Relaxed structures from a DFT study of CHNH adsorbed on Si-terminated ZrSi2(021) (axes c < a < b)

They can include metastable forms and reference structures, such as a clean host or a free molecule. Learned potentials proposed many of the starting structures, and made any amorphous part.

A slab (CH2NSi36Zr18), relaxed in rev-vdW-DF2 with the first 30 atoms held:
58
Lattice="9.9472 0 0 -3.7619 9.2084 0 0 0 25" pbc="T T F"
Si 2.498 0.55 6
Si 4.559 3.619 6
Si 6.621 6.689 6
Si 7.399 1.712 6.352
Si -0.487 4.781 6.352
Si 1.575 7.851 6.352
Zr 9.669 0.187 7.045
Zr 1.783 3.256 7.045
Zr 3.845 6.326 7.045
Zr 4.782 1.242 7.301
Zr 6.844 4.311 7.301
Zr -1.041 7.381 7.301
Si -0.833 2.787 7.994
Si 1.229 5.856 7.994
Si 3.291 8.926 7.994
Si 2.007 0.879 8.345
Si 4.068 3.949 8.345
Si 6.13 7.018 8.345
Si 5.917 2.707 9.291
Si -1.969 5.777 9.291
Si 0.093 8.846 9.291
Si 8.756 0.8 9.642
Si 0.871 3.869 9.642
Si 2.932 6.939 9.642
Zr 3.141 2.345 10.335
Zr 5.202 5.414 10.335
Zr -2.683 8.484 10.335
Zr 6.14 0.33 10.591
Zr 8.202 3.4 10.591
Zr 0.316 6.469 10.591
Si 0.52 1.881 11.296
Si 2.578 4.943 11.303
Si 4.625 8.023 11.292
Si -2.475 6.114 11.645
Si 5.399 3.049 11.66
Si -0.422 9.2 11.664
Si 7.216 1.842 12.599
Si -0.643 4.888 12.573
Si 1.384 7.975 12.606
Si 4.313 6.12 12.926
Si 2.259 2.952 12.974
Si -3.657 9.03 12.95
Zr 6.587 4.504 13.631
Zr -1.312 7.523 13.619
Zr 4.561 1.403 13.693
Zr -0.407 2.508 13.825
Zr 1.655 5.562 13.856
Zr 3.69 8.661 13.879
Si 1.84 1.019 14.493
Si 3.886 4.04 14.553
Si 5.897 7.159 14.551
Si 7.05 2.022 14.942
Si -0.872 5.032 14.898
Si 1.16 8.076 14.95
N 3.882 2.591 15.744
C 3.114 1.466 15.777
H 4.593 2.659 16.483
H 3.304 0.789 16.618

A slab (CH2NSi36Zr18), relaxed in rev-vdW-DF2 with the first 30 atoms held:
58
Lattice="9.9472 0 0 -3.7619 9.2084 0 0 0 25" pbc="T T F"
Si 2.498 0.55 6
Si 4.559 3.619 6
Si 6.621 6.689 6
Si 7.399 1.712 6.352
Si -0.487 4.781 6.352
Si 1.575 7.851 6.352
Zr 9.669 0.187 7.045
Zr 1.783 3.256 7.045
Zr 3.845 6.326 7.045
Zr 4.782 1.242 7.301
Zr 6.844 4.311 7.301
Zr -1.041 7.381 7.301
Si -0.833 2.787 7.994
Si 1.229 5.856 7.994
Si 3.291 8.926 7.994
Si 2.007 0.879 8.345
Si 4.068 3.949 8.345
Si 6.13 7.018 8.345
Si 5.917 2.707 9.291
Si -1.969 5.777 9.291
Si 0.093 8.846 9.291
Si 8.756 0.8 9.642
Si 0.871 3.869 9.642
Si 2.932 6.939 9.642
Zr 3.141 2.345 10.335
Zr 5.202 5.414 10.335
Zr -2.683 8.484 10.335
Zr 6.14 0.33 10.591
Zr 8.202 3.4 10.591
Zr 0.316 6.469 10.591
Si 0.513 1.885 11.285
Si 2.573 4.951 11.285
Si 4.626 8.028 11.287
Si -2.451 6.101 11.631
Si 5.405 3.036 11.65
Si -0.405 9.196 11.65
Si 7.244 1.803 12.583
Si -0.641 4.885 12.598
Si 1.432 7.96 12.583
Si 2.284 2.92 13.024
Si 4.313 5.997 13.015
Si -3.558 9.087 13.015
Zr 4.577 1.38 13.642
Zr 6.639 4.421 13.593
Zr -1.22 7.529 13.593
Zr -0.382 2.485 13.873
Zr 1.679 5.552 13.873
Zr 3.719 8.638 13.932
Si 6.133 7.016 14.382
Si 1.834 0.99 14.553
Si 3.901 4.067 14.553
Si 7.033 2 14.916
Si -0.872 5.04 14.934
Si 1.171 8.081 14.916
C 5.466 7.462 16.09
N 4.388 8.19 16.059
H 5.92 7.153 17.046
H 3.981 8.461 16.963

A slab (CH2NSi36Zr18), relaxed in rev-vdW-DF2 with the first 30 atoms held:
58
Lattice="9.9472 0 0 -3.7619 9.2084 0 0 0 25" pbc="T T F"
Si 2.498 0.55 6
Si 4.559 3.619 6
Si 6.621 6.689 6
Si 7.399 1.712 6.352
Si -0.487 4.781 6.352
Si 1.575 7.851 6.352
Zr 9.669 0.187 7.045
Zr 1.783 3.256 7.045
Zr 3.845 6.326 7.045
Zr 4.782 1.242 7.301
Zr 6.844 4.311 7.301
Zr -1.041 7.381 7.301
Si -0.833 2.787 7.994
Si 1.229 5.856 7.994
Si 3.291 8.926 7.994
Si 2.007 0.879 8.345
Si 4.068 3.949 8.345
Si 6.13 7.018 8.345
Si 5.917 2.707 9.291
Si -1.969 5.777 9.291
Si 0.093 8.846 9.291
Si 8.756 0.8 9.642
Si 0.871 3.869 9.642
Si 2.932 6.939 9.642
Zr 3.141 2.345 10.335
Zr 5.202 5.414 10.335
Zr -2.683 8.484 10.335
Zr 6.14 0.33 10.591
Zr 8.202 3.4 10.591
Zr 0.316 6.469 10.591
Si 0.522 1.872 11.295
Si 2.572 4.961 11.273
Si 4.631 8.013 11.252
Si 5.395 3.071 11.642
Si -2.496 6.127 11.656
Si -0.435 9.201 11.685
Si 7.212 1.834 12.572
Si -0.667 4.9 12.586
Si 1.383 7.99 12.648
Si 2.295 2.932 13.018
Si 4.308 5.993 12.984
Si -3.578 9.058 12.971
Zr 6.61 4.461 13.644
Zr 4.606 1.407 13.651
Zr -1.295 7.511 13.664
Zr -0.43 2.509 13.844
Zr 3.768 8.63 13.831
Zr 1.662 5.548 13.882
Si 1.713 1.018 14.484
Si 3.889 4.097 14.538
Si 5.918 7.111 14.493
Si 7.045 1.933 14.918
Si -0.868 5.017 14.931
Si 1.357 8.064 15.039
C -1.084 9.038 15.553
N 4.094 0.211 15.665
H 4.368 0.703 16.524
H -1.538 8.676 16.488

A slab (CH2NSi36Zr18), relaxed in rev-vdW-DF2 with the first 30 atoms held:
58
Lattice="9.9472 0 0 -3.7619 9.2084 0 0 0 25" pbc="T T F"
Si 2.498 0.55 6
Si 4.559 3.619 6
Si 6.621 6.689 6
Si 7.399 1.712 6.352
Si -0.487 4.781 6.352
Si 1.575 7.851 6.352
Zr 9.669 0.187 7.045
Zr 1.783 3.256 7.045
Zr 3.845 6.326 7.045
Zr 4.782 1.242 7.301
Zr 6.844 4.311 7.301
Zr -1.041 7.381 7.301
Si -0.833 2.787 7.994
Si 1.229 5.856 7.994
Si 3.291 8.926 7.994
Si 2.007 0.879 8.345
Si 4.068 3.949 8.345
Si 6.13 7.018 8.345
Si 5.917 2.707 9.291
Si -1.969 5.777 9.291
Si 0.093 8.846 9.291
Si 8.756 0.8 9.642
Si 0.871 3.869 9.642
Si 2.932 6.939 9.642
Zr 3.141 2.345 10.335
Zr 5.202 5.414 10.335
Zr -2.683 8.484 10.335
Zr 6.14 0.33 10.591
Zr 8.202 3.4 10.591
Zr 0.316 6.469 10.591
Si 0.516 1.885 11.289
Si 2.558 4.942 11.295
Si 4.634 8.023 11.282
Si 5.408 3.041 11.647
Si -0.389 9.205 11.628
Si -2.484 6.119 11.66
Si 7.248 1.83 12.597
Si 1.406 7.936 12.606
Si -0.672 4.902 12.672
Si 2.304 2.905 12.936
Si 4.307 6.02 13.025
Si -3.598 9.1 12.988
Zr 4.582 1.386 13.617
Zr 6.569 4.454 13.614
Zr -1.297 7.638 13.557
Zr -0.306 2.52 13.931
Zr 3.697 8.644 13.886
Zr 1.646 5.457 13.951
Si 1.85 0.95 14.457
Si 3.936 4.051 14.495
Si 5.92 7.18 14.528
Si 7.073 2.003 14.931
Si 1.168 8.06 14.933
Si -1.234 5.436 15.044
N 0.792 3.7 15.532
C 0.284 4.891 15.937
H 1.571 3.329 16.09
H 0.68 5.393 16.831

A slab (CH2NSi36Zr18), relaxed in rev-vdW-DF2 with the first 30 atoms held:
58
Lattice="9.9472 0 0 -3.7619 9.2084 0 0 0 25" pbc="T T F"
Si 2.498 0.55 6
Si 4.559 3.619 6
Si 6.621 6.689 6
Si 7.399 1.712 6.352
Si -0.487 4.781 6.352
Si 1.575 7.851 6.352
Zr 9.669 0.187 7.045
Zr 1.783 3.256 7.045
Zr 3.845 6.326 7.045
Zr 4.782 1.242 7.301
Zr 6.844 4.311 7.301
Zr -1.041 7.381 7.301
Si -0.833 2.787 7.994
Si 1.229 5.856 7.994
Si 3.291 8.926 7.994
Si 2.007 0.879 8.345
Si 4.068 3.949 8.345
Si 6.13 7.018 8.345
Si 5.917 2.707 9.291
Si -1.969 5.777 9.291
Si 0.093 8.846 9.291
Si 8.756 0.8 9.642
Si 0.871 3.869 9.642
Si 2.932 6.939 9.642
Zr 3.141 2.345 10.335
Zr 5.202 5.414 10.335
Zr -2.683 8.484 10.335
Zr 6.14 0.33 10.591
Zr 8.202 3.4 10.591
Zr 0.316 6.469 10.591
Si 0.502 1.882 11.246
Si 2.58 4.978 11.28
Si 4.633 8.022 11.277
Si 5.409 3.048 11.648
Si -2.484 6.134 11.674
Si -0.386 9.162 11.656
Si 7.243 1.813 12.576
Si -0.655 4.913 12.628
Si 1.425 7.916 12.614
Si 2.293 2.949 12.843
Si 4.337 5.989 13.037
Si -3.569 9.064 13.056
Zr 4.617 1.379 13.614
Zr 6.613 4.44 13.614
Zr -1.25 7.53 13.69
Zr -0.368 2.542 13.83
Zr 3.744 8.613 13.864
Zr 1.671 5.376 13.963
Si 1.962 1.092 14.396
Si 3.962 3.984 14.468
Si 5.944 7.128 14.581
Si 7.063 1.946 14.914
Si -1.024 5.079 15.005
Si 1.25 8.043 14.954
C 1.148 3.675 15.515
N 1.142 2.264 15.604
H 0.855 1.882 16.511
H 0.978 4.11 16.518
